Relaxed surfaces of MnTi2S6 (P-31m)

Miller indices refer to the conventional cell with roughly a = 5.9 Å, c = 5.9 Å. A slab's termination, or an adsorbate's site, needn't be the most stable one. Unless it was free, the lattice is the bulk crystal's, which may come from another functional.

A (0001) slab (2 Mn, 12 S and 4 Ti atoms), relaxed in r2SCAN:
18
Lattice="5.8712 0 0 -2.9356 5.0846 0 0 0 23.5261" pbc="T T F"
S 1.902 0 7.352
S -0.951 1.647 7.352
S 1.985 3.438 7.352
Mn 0 0 8.74
Ti 2.936 1.695 8.739
Ti 0 3.39 8.739
S 3.966 0 10.124
S 0.953 1.65 10.124
S -1.983 3.435 10.124
S 1.905 0 13.402
S -0.953 1.65 13.402
S 1.983 3.435 13.402
Mn 0 0 14.786
Ti 2.936 1.695 14.787
Ti 0 3.39 14.787
S 3.97 0 16.174
S 0.951 1.647 16.174
S -1.985 3.438 16.174
